Relaxed surfaces of HfSc2Ge4Se9 (P-1)

Miller indices refer to the conventional cell with roughly a = 6.8 Å, b = 6.8 Å, c = 10.3 Å, alpha = 70.9°, beta = 90.0°, gamma = 120.0°. A slab's termination, or an adsorbate's site, needn't be the most stable one. Unless it was free, the lattice is the bulk crystal's, which may come from another functional.

A (-111) slab with CO added as an adsorbate (CGe8Hf2OSc4Se18), relaxed in r2SCAN+rVV10 with the first 16 atoms held:
34
Lattice="6.8476 0 0 -0.0747 10.2271 0 0 0 26.1237" pbc="T T F"
Ge 4.33 4.32 6.446
Se 2.303 2.925 6.692
Se 3.238 6.597 7.35
Se 4.177 10.225 7.869
Ge 1.191 5.108 7.953
Se 5.416 3.608 8.594
Sc 2.098 8.745 8.652
Hf 3.203 2.146 9
Se 6.651 7.299 9.008
Se 1.073 0.721 9.591
Sc 4.37 5.811 9.656
Ge 5.271 9.583 10.063
Se 2.139 4.375 10.179
Se 3.229 8.033 10.827
Se 4.302 1.462 11.466
Ge 0.724 6.492 11.582
Ge 2.205 0.122 12.04
Se 5.466 5.153 12.151
Se 6.468 8.82 12.788
Se 0.788 2.237 13.447
Ge 4.447 7.28 13.558
Sc 5.411 0.789 13.97
Se 1.852 5.879 14.011
Hf 6.563 4.458 14.611
Se 3.056 9.548 14.6
Se 4.351 3.004 15.021
Sc 0.776 8.074 15.003
Ge 1.728 1.507 15.676
Se 5.511 6.608 15.753
Se 6.525 0.027 16.291
Se 0.618 3.697 16.926
C 1.834 7.394 17.043
Ge 5.436 2.299 17.17
O 2.337 7.019 17.977

A (-111) slab with CO added as an adsorbate (CGe8Hf2OSc4Se18), relaxed in r2SCAN+rVV10 with the first 16 atoms held:
34
Lattice="6.8476 0 0 -0.0747 10.2271 0 0 0 26.1237" pbc="T T F"
Ge 4.33 4.32 6.446
Se 2.303 2.925 6.692
Se 3.238 6.597 7.35
Se 4.177 10.225 7.869
Ge 1.191 5.108 7.953
Se 5.416 3.608 8.594
Sc 2.098 8.745 8.652
Hf 3.203 2.146 9
Se 6.651 7.299 9.008
Se 1.073 0.721 9.591
Sc 4.37 5.811 9.656
Ge 5.271 9.583 10.063
Se 2.139 4.375 10.179
Se 3.229 8.033 10.827
Se 4.302 1.462 11.466
Ge 0.724 6.492 11.582
Ge 2.205 0.121 12.043
Se 5.466 5.153 12.154
Se 6.487 8.807 12.819
Se 0.788 2.235 13.445
Ge 4.442 7.276 13.55
Sc 5.408 0.792 13.972
Se 1.847 5.882 14.003
Hf 6.568 4.462 14.603
Se 3.055 9.551 14.593
Se 4.358 3.002 15.033
Sc 0.774 8.068 15.022
Ge 1.739 1.509 15.67
Se 5.506 6.604 15.749
Se 6.532 0.027 16.288
Se 0.63 3.7 16.92
O 1.833 7.426 17.125
Ge 5.453 2.301 17.18
C 2.42 6.918 17.95
